Relaxed structures from a DFT study of CH2NCH adsorbed on N-terminated ε-TaN(10-11)

They can include metastable forms and reference structures, such as a clean host or a free molecule. Learned potentials proposed many of the starting structures, and made any amorphous part.

A slab (C2H3N49Ta48), relaxed in rev-vdW-DF2 with the first 56 atoms held:
102
Lattice="10.7408 0 0 0 10.4199 0 0 0 25" pbc="T T F"
N 3.712 1.023 6
N 9.083 3.628 6
N 3.712 6.233 6
N 9.083 8.838 6
Ta 5.541 0 6.553
Ta 0.17 2.605 6.553
Ta 5.541 5.21 6.553
Ta 0.17 7.815 6.553
Ta 2.224 0 6.961
N 7.594 0.559 6.961
Ta 7.594 2.605 6.961
N 2.224 3.164 6.961
Ta 2.224 5.21 6.961
N 7.594 5.769 6.961
Ta 7.594 7.815 6.961
N 2.224 8.374 6.961
Ta 9.648 0 7.369
Ta 4.277 2.605 7.369
Ta 9.648 5.21 7.369
Ta 4.277 7.815 7.369
N 0.735 1.023 7.922
N 6.106 3.628 7.922
N 0.735 6.233 7.922
N 6.106 8.838 7.922
N 5.292 1.023 8.447
N 10.662 3.628 8.447
N 5.292 6.233 8.447
N 10.662 8.838 8.447
Ta 7.12 0 9
Ta 1.75 2.605 9
Ta 7.12 5.21 9
Ta 1.75 7.815 9
Ta 3.803 0 9.408
N 9.174 0.559 9.408
Ta 9.174 2.605 9.408
N 3.803 3.164 9.408
Ta 3.803 5.21 9.408
N 9.174 5.769 9.408
Ta 9.174 7.815 9.408
N 3.803 8.374 9.408
Ta 0.486 0 9.816
Ta 5.857 2.605 9.816
Ta 0.486 5.21 9.816
Ta 5.857 7.815 9.816
N 2.315 1.023 10.369
N 7.685 3.628 10.369
N 2.315 6.233 10.369
N 7.685 8.838 10.369
N 6.872 1.023 10.894
N 1.501 3.628 10.894
N 6.872 6.233 10.894
N 1.501 8.838 10.894
Ta 8.7 0 11.447
Ta 3.33 2.605 11.447
Ta 8.7 5.21 11.447
Ta 3.33 7.815 11.447
Ta 0.023 2.594 11.85
Ta 5.393 5.191 11.838
Ta 0.002 7.809 11.825
N 0.017 0.552 11.861
N 5.382 3.153 11.851
N 0.014 5.766 11.851
N 5.371 8.368 11.869
Ta 5.383 10.413 11.865
Ta 2.075 0.009 12.277
Ta 7.441 2.597 12.256
Ta 2.08 5.203 12.266
Ta 7.425 7.815 12.271
N 3.892 1.045 12.785
N 9.274 3.625 12.792
N 3.922 6.228 12.813
N 9.273 8.835 12.789
N 8.428 1.002 13.324
N 8.419 6.213 13.33
N 3.063 3.613 13.383
N 3.034 8.816 13.359
Ta 10.362 0.016 13.94
Ta 4.987 2.583 13.922
Ta 10.344 5.239 13.922
Ta 4.971 7.798 13.952
Ta 6.884 5.163 14.229
Ta 6.884 0.006 14.258
N 1.637 0.611 14.319
Ta 1.478 2.614 14.264
N 7.005 3.143 14.314
N 1.599 5.786 14.27
Ta 1.477 7.794 14.318
N 7.001 8.417 14.318
Ta 9.096 2.629 14.591
Ta 9.097 7.851 14.593
Ta 3.705 5.258 14.689
Ta 3.702 10.383 14.67
N 5.38 0.945 15.148
N 5.471 6.153 15.112
N 10.73 3.591 15.156
N 10.722 8.793 15.176
N 3.102 7.514 15.719
C 3.932 8.654 15.924
C 3.14 6.342 16.573
H 4.58 8.561 16.81
H 2.143 6.096 16.962
H 3.895 6.422 17.365

A slab (C2H3N49Ta48), relaxed in rev-vdW-DF2 with the first 56 atoms held:
102
Lattice="10.7408 0 0 0 10.4199 0 0 0 25" pbc="T T F"
N 3.712 1.023 6
N 9.083 3.628 6
N 3.712 6.233 6
N 9.083 8.838 6
Ta 5.541 0 6.553
Ta 0.17 2.605 6.553
Ta 5.541 5.21 6.553
Ta 0.17 7.815 6.553
Ta 2.224 0 6.961
N 7.594 0.559 6.961
Ta 7.594 2.605 6.961
N 2.224 3.164 6.961
Ta 2.224 5.21 6.961
N 7.594 5.769 6.961
Ta 7.594 7.815 6.961
N 2.224 8.374 6.961
Ta 9.648 0 7.369
Ta 4.277 2.605 7.369
Ta 9.648 5.21 7.369
Ta 4.277 7.815 7.369
N 0.735 1.023 7.922
N 6.106 3.628 7.922
N 0.735 6.233 7.922
N 6.106 8.838 7.922
N 5.292 1.023 8.447
N 10.662 3.628 8.447
N 5.292 6.233 8.447
N 10.662 8.838 8.447
Ta 7.12 0 9
Ta 1.75 2.605 9
Ta 7.12 5.21 9
Ta 1.75 7.815 9
Ta 3.803 0 9.408
N 9.174 0.559 9.408
Ta 9.174 2.605 9.408
N 3.803 3.164 9.408
Ta 3.803 5.21 9.408
N 9.174 5.769 9.408
Ta 9.174 7.815 9.408
N 3.803 8.374 9.408
Ta 0.486 0 9.816
Ta 5.857 2.605 9.816
Ta 0.486 5.21 9.816
Ta 5.857 7.815 9.816
N 2.315 1.023 10.369
N 7.685 3.628 10.369
N 2.315 6.233 10.369
N 7.685 8.838 10.369
N 6.872 1.023 10.894
N 1.501 3.628 10.894
N 6.872 6.233 10.894
N 1.501 8.838 10.894
Ta 8.7 0 11.447
Ta 3.33 2.605 11.447
Ta 8.7 5.21 11.447
Ta 3.33 7.815 11.447
Ta 5.385 0 11.842
Ta 0.029 2.578 11.85
Ta 5.387 5.208 11.847
N 5.385 8.377 11.849
N 0.011 0.536 11.86
N 5.384 3.17 11.862
N 0.006 5.765 11.862
Ta 0.01 7.807 11.855
Ta 7.441 2.611 12.277
Ta 2.061 5.202 12.265
Ta 7.445 7.827 12.266
Ta 2.067 10.41 12.257
N 3.901 1.029 12.793
N 9.294 3.615 12.812
N 3.901 6.233 12.794
N 9.251 8.842 12.815
N 8.424 1.009 13.332
N 3.059 3.611 13.33
N 8.398 6.212 13.318
N 3.04 8.815 13.33
Ta 4.99 2.657 13.94
Ta 4.978 7.841 13.933
Ta 10.348 10.391 13.932
Ta 10.323 5.183 13.95
Ta 6.84 0.033 14.248
Ta 1.531 2.556 14.238
N 6.95 8.465 14.247
N 1.632 0.543 14.311
N 1.614 5.791 14.323
Ta 1.472 7.815 14.257
N 7.04 3.22 14.368
Ta 6.922 5.259 14.431
Ta 3.721 0.041 14.587
Ta 9.122 2.582 14.608
Ta 3.723 5.263 14.601
Ta 8.966 7.779 14.739
N 0.066 3.481 15.138
N 5.352 0.996 15.163
N 5.296 6.25 15.188
N 10.735 8.742 15.153
C 9.167 5.589 15.756
N 7.955 6.293 15.958
H 9.639 5.262 16.699
C 8.032 7.489 16.752
H 7.051 7.917 16.972
H 8.704 7.398 17.615

A slab (C2H3N49Ta48), relaxed in rev-vdW-DF2 with the first 56 atoms held:
102
Lattice="10.7408 0 0 0 10.4199 0 0 0 25" pbc="T T F"
N 3.712 1.023 6
N 9.083 3.628 6
N 3.712 6.233 6
N 9.083 8.838 6
Ta 5.541 0 6.553
Ta 0.17 2.605 6.553
Ta 5.541 5.21 6.553
Ta 0.17 7.815 6.553
Ta 2.224 0 6.961
N 7.594 0.559 6.961
Ta 7.594 2.605 6.961
N 2.224 3.164 6.961
Ta 2.224 5.21 6.961
N 7.594 5.769 6.961
Ta 7.594 7.815 6.961
N 2.224 8.374 6.961
Ta 9.648 0 7.369
Ta 4.277 2.605 7.369
Ta 9.648 5.21 7.369
Ta 4.277 7.815 7.369
N 0.735 1.023 7.922
N 6.106 3.628 7.922
N 0.735 6.233 7.922
N 6.106 8.838 7.922
N 5.292 1.023 8.447
N 10.662 3.628 8.447
N 5.292 6.233 8.447
N 10.662 8.838 8.447
Ta 7.12 0 9
Ta 1.75 2.605 9
Ta 7.12 5.21 9
Ta 1.75 7.815 9
Ta 3.803 0 9.408
N 9.174 0.559 9.408
Ta 9.174 2.605 9.408
N 3.803 3.164 9.408
Ta 3.803 5.21 9.408
N 9.174 5.769 9.408
Ta 9.174 7.815 9.408
N 3.803 8.374 9.408
Ta 0.486 0 9.816
Ta 5.857 2.605 9.816
Ta 0.486 5.21 9.816
Ta 5.857 7.815 9.816
N 2.315 1.023 10.369
N 7.685 3.628 10.369
N 2.315 6.233 10.369
N 7.685 8.838 10.369
N 6.872 1.023 10.894
N 1.501 3.628 10.894
N 6.872 6.233 10.894
N 1.501 8.838 10.894
Ta 8.7 0 11.447
Ta 3.33 2.605 11.447
Ta 8.7 5.21 11.447
Ta 3.33 7.815 11.447
N 0.015 0.562 11.849
Ta 0.014 2.605 11.842
Ta 5.399 5.183 11.85
Ta 0.017 7.812 11.848
N 5.381 3.141 11.86
N 0.014 5.775 11.862
N 5.377 8.37 11.862
Ta 5.38 10.412 11.855
Ta 2.075 0.012 12.265
Ta 7.437 2.595 12.257
Ta 2.07 5.216 12.277
Ta 7.432 7.807 12.265
N 3.88 1.027 12.815
N 9.271 3.634 12.793
N 3.924 6.22 12.812
N 9.272 8.838 12.794
N 8.411 1 13.33
N 3.053 3.614 13.332
N 8.43 6.216 13.33
N 3.028 8.817 13.318
Ta 10.348 0.026 13.933
Ta 4.978 2.576 13.932
Ta 10.361 5.262 13.94
Ta 4.952 7.788 13.95
N 1.579 0.651 14.247
Ta 1.47 2.639 14.248
Ta 6.901 5.161 14.238
Ta 6.843 0 14.257
N 7.002 3.148 14.311
N 6.984 8.396 14.323
N 1.67 5.826 14.369
Ta 1.552 7.864 14.432
Ta 9.091 2.646 14.587
Ta 3.752 5.187 14.608
Ta 9.094 7.869 14.601
Ta 3.595 10.385 14.739
N 5.436 6.087 15.138
N 5.365 0.927 15.153
N 10.723 3.601 15.163
N 10.666 8.855 15.189
C 3.796 8.195 15.756
N 2.584 8.899 15.959
H 4.268 7.867 16.699
C 2.661 10.096 16.751
H 1.68 0.105 16.971
H 3.333 10.006 17.615
